Relaxed point defects in ZrHf2Se6 (P-31m)

Each is one defect in a periodic cell, named by the atoms that it adds and removes. Nearby atoms may have rearranged, and its site needn't be the most stable one. Unless it was free, the lattice is the bulk crystal's, which may come from another functional.

One interstitial Zr atom (Hf12Se36Zr7, charge +3, atomic moments summing to 0.7 μB), relaxed in r2SCAN+rVV10:
55
Lattice="0 -11.2913 0 -9.7785 -5.6456 0 0 0 -12.3998" pbc="T T T"
Zr -6.467 -11.28 -12.353
Hf -6.519 -7.519 -12.394
Hf -3.284 -9.465 -12.348
Zr -3.301 -5.591 -12.333
Hf -6.459 -3.771 -12.345
Hf -0.026 -3.723 -12.344
Zr -0.031 -0.069 -12.329
Hf -0.01 -7.533 -12.211
Se -7.593 -13.197 -10.806
Se -4.31 -11.322 -10.818
Se -7.613 -9.394 -10.84
Se -1.112 -9.41 -10.788
Se -4.341 -7.562 -10.845
Se -7.599 -5.632 -10.831
Se -1.081 -5.616 -10.789
Se -4.333 -3.707 -10.808
Se -1.143 -1.908 -10.81
Se -8.665 -15.059 -7.805
Se -5.444 -13.193 -7.764
Se -8.699 -11.275 -7.814
Se -2.192 -11.291 -7.759
Se -5.44 -9.352 -7.781
Se -8.645 -7.552 -7.794
Se -2.191 -7.554 -7.805
Se -5.473 -5.687 -7.793
Se -2.143 -3.752 -7.76
Hf -9.777 -13.166 -6.39
Zr -6.481 -11.236 -6.271
Hf -9.742 -9.356 -6.256
Zr -9.752 -5.7 -6.262
Zr -3.323 -5.636 -6.267
Hf -6.491 -3.821 -6.255
Hf -3.269 -13.177 -6.206
Hf -3.307 -9.415 -6.244
Hf -6.529 -7.53 -6.126
Se -7.597 -13.197 -4.668
Se -4.337 -11.283 -4.661
Se -1.101 -9.417 -4.669
Se -4.333 -7.544 -4.65
Se -1.076 -5.631 -4.672
Se -4.368 -3.772 -4.659
Se -1.091 -1.908 -4.671
Se -7.62 -9.417 -4.637
Se -7.603 -5.623 -4.638
Zr -0.001 -7.528 -3.101
Se -5.452 -13.193 -1.558
Se -2.174 -11.277 -1.566
Se -2.151 -3.771 -1.551
Se -8.677 -15.051 -1.52
Se -8.705 -11.272 -1.534
Se -5.413 -9.394 -1.536
Se -8.695 -7.544 -1.534
Se -2.188 -7.544 -1.54
Se -5.435 -5.628 -1.545
Hf -3.261 -13.163 -0.075

Hf in place of one Se atom (Hf13Se35Zr6, charge +4), relaxed in r2SCAN+rVV10:
54
Lattice="0 -11.2913 0 -9.7785 -5.6456 0 0 0 -12.3998" pbc="T T T"
Hf -3.234 -13.149 -12.315
Zr -6.518 -11.248 -12.324
Hf -3.254 -9.368 -12.303
Se -1.025 -9.425 -10.856
Se -1.06 -5.628 -10.853
Se -7.62 -13.244 -10.825
Se -4.32 -11.266 -10.783
Se -7.626 -9.267 -10.82
Se -4.431 -7.482 -10.847
Se -4.403 -3.765 -10.832
Se -1.002 -1.83 -10.824
Hf -7.634 -5.712 -9.331
Se -8.651 -15.111 -7.925
Se -8.705 -11.314 -7.85
Se -2.161 -7.568 -7.851
Se -8.669 -7.546 -7.897
Se -5.501 -5.664 -7.918
Se -5.433 -13.235 -7.811
Se -2.16 -11.309 -7.794
Se -5.436 -9.383 -7.808
Se -2.164 -3.762 -7.845
Zr -6.493 -11.314 -6.279
Hf -3.277 -9.447 -6.278
Hf -0.031 -7.49 -6.294
Zr -3.19 -5.673 -6.294
Hf -0.043 -3.865 -6.267
Hf -3.274 -1.891 -6.273
Hf -6.487 -15.022 -6.153
Zr -0.072 -11.32 -6.114
Hf -6.489 -7.612 -6.135
Se -7.663 -13.216 -4.723
Se -4.329 -11.312 -4.694
Se -7.664 -9.41 -4.711
Se -1.072 -9.365 -4.714
Se -4.335 -7.523 -4.708
Se -7.572 -5.659 -4.698
Se -1.072 -5.677 -4.701
Se -4.335 -3.806 -4.714
Se -1.074 -1.971 -4.706
Se -8.655 -15.023 -1.583
Se -2.251 -11.282 -1.552
Se -5.405 -9.426 -1.556
Se -8.674 -7.528 -1.595
Se -5.47 -5.618 -1.574
Se -5.396 -13.122 -1.527
Se -8.674 -11.267 -1.544
Se -2.175 -7.556 -1.545
Se -2.175 -3.691 -1.547
Zr -0.057 -11.259 -0.156
Hf -6.469 -14.966 -0.111
Hf -6.476 -7.555 -0.138
Hf -9.766 -13.137 -0.017
Hf -9.777 -9.386 -0.012
Zr -3.227 -5.618 -0.024

Hf in place of one Se atom (Hf13Se35Zr6, charge +6), relaxed in r2SCAN+rVV10:
54
Lattice="0 -11.2913 0 -9.7785 -5.6456 0 0 0 -12.3998" pbc="T T T"
Hf -3.239 -9.395 -12.251
Hf -3.229 -1.888 -12.277
Zr -6.524 -11.291 -12.239
Se -7.569 -13.36 -10.86
Se -0.946 -9.503 -10.895
Se -7.573 -9.206 -10.879
Se -4.473 -7.492 -10.888
Se -1.035 -5.641 -10.869
Se -4.45 -3.781 -10.876
Se -0.943 -1.787 -10.886
Se -4.297 -11.287 -10.738
Hf -7.702 -5.647 -8.981
Se -8.703 -15.028 -7.808
Se -5.463 -13.24 -7.761
Se -8.746 -11.3 -7.778
Se -5.462 -9.351 -7.765
Se -8.708 -7.556 -7.819
Se -2.161 -7.533 -7.782
Se -5.504 -5.636 -7.847
Se -2.17 -3.764 -7.787
Se -2.145 -11.293 -7.743
Hf -3.294 -9.428 -6.251
Hf -3.289 -13.172 -6.246
Zr -6.509 -11.295 -6.249
Hf -0.058 -7.452 -6.165
Zr -3.192 -5.659 -6.208
Hf -0.071 -3.874 -6.165
Hf -6.49 -14.979 -6.038
Zr -0.117 -11.306 -5.991
Hf -6.495 -7.612 -6.045
Se -4.344 -11.297 -4.677
Se -7.668 -13.175 -4.633
Se -7.675 -9.405 -4.643
Se -1.115 -9.346 -4.629
Se -4.343 -7.517 -4.645
Se -1.103 -5.651 -4.578
Se -7.587 -5.646 -4.641
Se -4.335 -3.78 -4.641
Se -1.112 -1.962 -4.629
Se -8.627 -15.053 -1.605
Se -5.325 -13.031 -1.615
Se -2.358 -11.278 -1.625
Se -5.312 -9.556 -1.614
Se -8.642 -7.539 -1.623
Se -5.467 -5.639 -1.593
Se -8.617 -11.289 -1.528
Se -2.162 -7.589 -1.534
Se -2.175 -3.687 -1.543
Hf -6.372 -14.853 -0.289
Zr -0.198 -11.289 -0.344
Hf -6.378 -7.717 -0.312
Hf -9.771 -9.411 -0.053
Hf -9.765 -13.158 -0.045
Zr -3.204 -5.642 -0.039

Hf in place of one Se atom (Hf13Se35Zr6, charge +5, atomic moments summing to 0.5 μB), relaxed in r2SCAN+rVV10:
54
Lattice="0 -11.2913 0 -9.7785 -5.6456 0 0 0 -12.3998" pbc="T T T"
Zr -6.51 -11.278 -12.274
Hf -3.227 -9.389 -12.271
Hf -3.216 -1.883 -12.289
Se -0.976 -9.466 -10.86
Se -4.431 -7.504 -10.859
Se -7.576 -13.297 -10.833
Se -4.293 -11.283 -10.758
Se -7.581 -9.253 -10.843
Se -1.033 -5.639 -10.85
Se -4.409 -3.77 -10.841
Se -0.966 -1.819 -10.846
Hf -7.699 -5.66 -9.131
Se -5.52 -5.642 -7.876
Se -8.696 -15.057 -7.837
Se -5.462 -13.231 -7.774
Se -8.739 -11.303 -7.798
Se -2.168 -11.296 -7.751
Se -5.461 -9.365 -7.77
Se -8.705 -7.543 -7.841
Se -2.175 -7.546 -7.803
Se -2.183 -3.755 -7.8
Hf -3.3 -13.171 -6.242
Zr -6.515 -11.302 -6.248
Hf -3.299 -9.433 -6.247
Hf -0.06 -7.465 -6.212
Zr -3.208 -5.662 -6.241
Hf -0.07 -3.862 -6.204
Hf -6.502 -14.993 -6.077
Hf -6.508 -7.603 -6.08
Zr -0.111 -11.307 -6.03
Se -7.682 -13.191 -4.659
Se -4.351 -11.297 -4.667
Se -7.682 -9.401 -4.666
Se -1.108 -9.349 -4.651
Se -4.356 -7.514 -4.665
Se -7.592 -5.646 -4.653
Se -4.348 -3.79 -4.662
Se -1.11 -1.962 -4.651
Se -1.105 -5.655 -4.626
Se -8.624 -15.048 -1.573
Se -5.344 -13.086 -1.575
Se -2.281 -11.288 -1.586
Se -5.34 -9.495 -1.587
Se -8.64 -7.533 -1.589
Se -5.464 -5.636 -1.559
Se -8.634 -11.285 -1.533
Se -2.153 -7.574 -1.532
Se -2.159 -3.699 -1.539
Hf -6.398 -14.899 -0.19
Zr -0.126 -11.28 -0.234
Hf -6.402 -7.666 -0.217
Hf -9.754 -13.152 -0.024
Hf -9.759 -9.406 -0.028
Zr -3.203 -5.635 -0.019

Zr in place of one Se atom (Hf12Se35Zr7, charge +6), relaxed in r2SCAN+rVV10:
54
Lattice="0 -11.2913 0 -9.7785 -5.6456 0 0 0 -12.3998" pbc="T T T"
Hf -3.236 -1.888 -12.275
Zr -6.532 -11.287 -12.24
Hf -3.246 -9.393 -12.248
Se -7.571 -13.357 -10.865
Se -0.953 -9.504 -10.897
Se -7.579 -9.204 -10.88
Se -4.484 -7.486 -10.891
Se -1.041 -5.64 -10.873
Se -4.458 -3.783 -10.878
Se -0.949 -1.786 -10.89
Se -4.303 -11.286 -10.737
Zr -7.684 -5.653 -9.018
Se -8.697 -15.021 -7.802
Se -5.46 -13.242 -7.762
Se -8.739 -11.302 -7.775
Se -5.459 -9.349 -7.764
Se -8.706 -7.569 -7.814
Se -2.158 -7.532 -7.775
Se -5.482 -5.633 -7.826
Se -2.168 -3.765 -7.777
Se -2.141 -11.293 -7.747
Hf -3.29 -9.433 -6.251
Hf -3.287 -13.169 -6.245
Zr -6.502 -11.296 -6.249
Hf -0.052 -7.455 -6.162
Zr -3.188 -5.662 -6.193
Hf -0.064 -3.873 -6.157
Hf -6.485 -14.98 -6.039
Zr -0.108 -11.306 -6.003
Hf -6.491 -7.611 -6.045
Se -4.34 -11.296 -4.672
Se -7.661 -13.173 -4.63
Se -7.665 -9.407 -4.64
Se -1.112 -9.352 -4.631
Se -4.34 -7.526 -4.639
Se -1.094 -5.653 -4.566
Se -7.585 -5.645 -4.641
Se -4.331 -3.772 -4.636
Se -1.109 -1.957 -4.63
Se -8.633 -15.054 -1.606
Se -5.329 -13.026 -1.617
Se -2.371 -11.278 -1.627
Se -5.313 -9.558 -1.618
Se -8.649 -7.536 -1.625
Se -5.474 -5.64 -1.595
Se -8.622 -11.289 -1.53
Se -2.169 -7.591 -1.536
Se -2.181 -3.684 -1.544
Hf -6.376 -14.852 -0.294
Zr -0.208 -11.287 -0.348
Hf -6.385 -7.719 -0.318
Hf -9.775 -9.409 -0.056
Hf -9.771 -13.159 -0.046
Zr -3.209 -5.641 -0.045

Zr in place of one Se atom (Hf12Se35Zr7, charge +5, atomic moments summing to 0.5 μB), loosely relaxed in r2SCAN+rVV10:
54
Lattice="0 -11.2913 0 -9.7785 -5.6456 0 0 0 -12.3998" pbc="T T T"
Zr -6.52 -11.274 -12.272
Hf -3.237 -9.383 -12.269
Hf -3.223 -1.881 -12.285
Se -0.981 -9.466 -10.871
Se -7.587 -9.236 -10.854
Se -4.451 -7.493 -10.868
Se -1.041 -5.634 -10.855
Se -0.965 -1.809 -10.853
Se -7.582 -13.298 -10.844
Se -4.301 -11.277 -10.757
Se -4.424 -3.771 -10.849
Zr -7.684 -5.677 -9.157
Se -8.693 -15.051 -7.827
Se -5.458 -13.237 -7.766
Se -8.732 -11.306 -7.787
Se -5.457 -9.363 -7.766
Se -8.704 -7.568 -7.817
Se -2.168 -7.549 -7.792
Se -5.492 -5.648 -7.846
Se -2.178 -3.76 -7.792
Se -2.158 -11.297 -7.748
Hf -3.291 -13.174 -6.239
Zr -6.507 -11.301 -6.242
Hf -3.296 -9.437 -6.242
Hf -0.054 -7.47 -6.201
Zr -3.2 -5.666 -6.228
Hf -0.065 -3.865 -6.189
Hf -6.499 -15.001 -6.075
Hf -6.503 -7.605 -6.07
Zr -0.099 -11.311 -6.031
Se -7.669 -13.191 -4.654
Se -4.343 -11.302 -4.662
Se -7.675 -9.408 -4.654
Se -4.348 -7.52 -4.654
Se -4.343 -3.787 -4.657
Se -1.104 -9.359 -4.647
Se -7.588 -5.65 -4.644
Se -1.096 -5.661 -4.609
Se -1.105 -1.961 -4.644
Se -8.633 -15.042 -1.585
Se -5.346 -13.072 -1.581
Se -2.3 -11.282 -1.588
Se -5.342 -9.502 -1.598
Se -8.651 -7.533 -1.605
Se -5.467 -5.63 -1.575
Se -8.638 -11.28 -1.536
Se -2.161 -7.571 -1.538
Se -2.17 -3.692 -1.542
Zr -0.136 -11.276 -0.253
Hf -6.402 -14.889 -0.21
Hf -6.406 -7.666 -0.244
Hf -9.763 -13.147 -0.031
Hf -9.768 -9.402 -0.036
Zr -3.21 -5.634 -0.026
